Relaxed point defects in CuAlTeSe (I212121)

Each is one defect in a periodic cell, named by the atoms that it adds and removes. Nearby atoms may have rearranged, and its site needn't be the most stable one. Unless it was free, the lattice is the bulk crystal's, which may come from another functional.

One Te vacancy (Al16Cu16Se16Te15), relaxed in r2SCAN+rVV10:
63
Lattice="11.6143 0 0 -5.8072 0 -11.453 11.6143 11.6125 11.453" pbc="T T T"
Se 1.274 0.004 -11.348
Cu -0.622 0.796 -9.498
Te 4.415 0 -8.59
Te 1.2 2.738 -8.632
Te 7.416 2.768 -8.528
Al -2.42 1.183 -7.275
Al 2.839 1.422 -7.06
Cu 5.888 4.25 -7.063
Cu -0.018 4.37 -7.058
Se 7.45 0.015 -5.835
Se 4.351 2.836 -5.761
Se -1.426 2.856 -5.743
Al 5.908 1.409 -4.518
Cu 8.716 4.351 -4.45
Al -0.009 1.464 -4.359
Cu 2.926 4.358 -4.445
Te 4.324 0.007 -2.967
Te 7.326 2.88 -2.883
Te 4.315 5.807 -2.863
Te 10.114 5.807 -2.863
Te 1.545 2.908 -2.85
Al 11.605 10.15 -1.367
Cu 2.97 1.448 -1.312
Al 5.801 4.301 -1.307
Al 11.615 4.34 -1.302
Cu 8.716 7.262 -1.276
Cu 14.54 7.255 -1.281
Cu 8.626 1.408 -1.227
Al 5.908 10.204 -1.209
Se 10.172 2.882 0.031
Se 7.252 5.763 0.015
Se 13.069 5.782 0.03
Se 10.189 8.758 0.017
Se 15.965 8.777 0.035
Se 4.385 2.864 0.094
Se 7.45 11.598 0.109
Cu 11.713 1.447 1.329
Al 8.626 4.246 1.332
Al 2.932 4.357 1.34
Cu 11.596 7.243 1.332
Cu 5.888 7.363 1.337
Al 14.453 10.192 1.334
Al 9.194 10.43 1.548
Te 7.416 8.846 2.802
Te 10.203 5.685 2.861
Te 16.01 5.928 2.866
Te 12.815 8.875 2.906
Cu 10.992 10.817 3.772
Al 8.74 7.256 4.387
Al 14.433 7.367 4.394
Cu 17.52 10.167 4.397
Se 10.192 8.749 5.633
Se 12.888 11.609 5.622
Se 7.262 5.831 5.697
Se 13.059 5.851 5.712
Se 15.979 8.731 5.696
Al 11.608 7.313 7.033
Al 17.422 7.273 7.028
Cu 8.777 10.165 7.039
Cu 14.433 10.205 6.954
Te 13.134 8.733 8.61
Te 18.966 8.706 8.577
Te 21.745 11.607 8.694
